Relaxed crystal structures

KFeCoAs2 (P4/nmm), relaxed in r2SCAN:
{"group": "P4/nmm", "origin": 2, "cell": {"a": 3.788, "c": 14.012}, "sites": [["Fe", "2a", 0.75, 0.25, 0], ["Co", "2b", 0.75, 0.25, 0.5], ["As", "2c", 0.25, 0.25, 0.1077], ["As", "2c", 0.25, 0.25, 0.4079], ["K", "2c", 0.25, 0.25, 0.7462]]}

BaFeCoGe2 (P4/nmm), relaxed in r2SCAN:
{"group": "P4/nmm", "origin": 2, "cell": {"a": 4.195, "c": 11.766}, "sites": [["Fe", "2a", 0.75, 0.25, 0], ["Co", "2b", 0.75, 0.25, 0.5], ["Ge", "2c", 0.25, 0.25, 0.1012], ["Ge", "2c", 0.25, 0.25, 0.416], ["Ba", "2c", 0.25, 0.25, 0.743]]}

NaFeCoAs2 (P4/nmm), relaxed in r2SCAN:
{"group": "P4/nmm", "origin": 2, "cell": {"a": 3.887, "c": 13.689}, "sites": [["Fe", "2a", 0.75, 0.25, 0], ["Co", "2b", 0.75, 0.25, 0.5], ["As", "2c", 0.25, 0.25, 0.1021], ["As", "2c", 0.25, 0.25, 0.5897], ["Na", "2c", 0.25, 0.25, 0.3135]]}

NaFeCoAs2 (Pmmn), relaxed in r2SCAN:
{"group": "Pmmn", "origin": 2, "cell": {"a": 3.763, "b": 3.773, "c": 13.224}, "sites": [["Fe", "2b", 0.25, 0.75, -0.0009], ["Co", "2a", 0.25, 0.25, 0.5006], ["As", "2a", 0.25, 0.25, 0.1141], ["As", "2b", 0.25, 0.75, 0.5991], ["Na", "2b", 0.25, 0.75, 0.2844]]}

YFeCoSi2 (P4/nmm), relaxed in r2SCAN:
{"group": "P4/nmm", "origin": 2, "cell": {"a": 3.859, "c": 10.061}, "sites": [["Fe", "2a", 0.75, 0.25, 0], ["Co", "2b", 0.75, 0.25, 0.5], ["Si", "2c", 0.25, 0.25, 0.1394], ["Si", "2c", 0.25, 0.25, 0.3829], ["Y", "2c", 0.25, 0.25, 0.7397]]}

CsFeCoAs2 (P4/nmm), relaxed in r2SCAN:
{"group": "P4/nmm", "origin": 2, "cell": {"a": 3.839, "c": 15.344}, "sites": [["Fe", "2a", 0.75, 0.25, 0], ["Co", "2b", 0.75, 0.25, 0.5], ["As", "2c", 0.25, 0.25, 0.0968], ["As", "2c", 0.25, 0.25, 0.4178], ["Cs", "2c", 0.25, 0.25, 0.7462]]}

FeCoTlAs2 (P4/nmm), relaxed in r2SCAN:
{"group": "P4/nmm", "origin": 2, "cell": {"a": 3.771, "c": 14.211}, "sites": [["Fe", "2a", 0.75, 0.25, 0], ["Co", "2b", 0.75, 0.25, 0.5], ["As", "2c", 0.25, 0.25, 0.107], ["As", "2c", 0.25, 0.25, 0.4085], ["Tl", "2c", 0.25, 0.25, 0.759]]}

KFeCoAs2 (P21/m), relaxed in r2SCAN:
{"group": "P2_1/m", "cell": {"a": 3.779, "b": 3.8, "c": 14.001, "beta": 90.87}, "sites": [["K", "2e", 0.2358, 0.25, 0.2538], ["Fe", "2e", 0.7652, 0.25, 0.0015], ["Co", "2e", 0.75, 0.25, 0.4998], ["As", "2e", 0.2553, 0.25, 0.5921], ["As", "2e", 0.2727, 0.25, 0.8922]]}

KFe2Co2As4 (P2/m), relaxed in r2SCAN:
{"group": "P2/m", "cell": {"a": 5.384, "b": 5.358, "c": 7.605, "beta": 110.85}, "sites": [["Fe", "2i", 0, 0.2707, 0], ["Co", "2j", 0.5, 0.2506, 0], ["As", "2m", 0.846, 0, 0.188], ["As", "2n", 0.3686, 0.5, 0.2003], ["K", "1g", 0.5, 0, 0.5]]}

NaFeCoAs2 (P21/m), relaxed in PBE:
{"group": "P2_1/m", "cell": {"a": 3.751, "b": 3.722, "c": 13.386, "beta": 90.45}, "sites": [["Na", "2e", 0.2447, 0.25, 0.2817], ["Fe", "2e", 0.2426, 0.25, 0.0007], ["Co", "2e", 0.75, 0.25, 0.5009], ["As", "2e", 0.2527, 0.25, 0.6019], ["As", "2e", 0.7412, 0.25, 0.1088]]}

FrFeCoAs2 (P4/nmm), relaxed in r2SCAN:
{"group": "P4/nmm", "origin": 2, "cell": {"a": 3.895, "c": 15.455}, "sites": [["Fe", "2a", 0.75, 0.25, 0], ["Co", "2b", 0.75, 0.25, 0.5], ["As", "2c", 0.25, 0.25, 0.091], ["As", "2c", 0.25, 0.25, 0.4201], ["Fr", "2c", 0.25, 0.25, 0.7432]]}

FrFeCoAs2 (P4/nmm), relaxed in PBE:
{"group": "P4/nmm", "origin": 2, "cell": {"a": 3.832, "c": 15.624}, "sites": [["Fe", "2a", 0.75, 0.25, 0], ["Co", "2b", 0.75, 0.25, 0.5], ["As", "2c", 0.25, 0.25, 0.09], ["As", "2c", 0.25, 0.25, 0.4167], ["Fr", "2c", 0.25, 0.25, 0.7495]]}
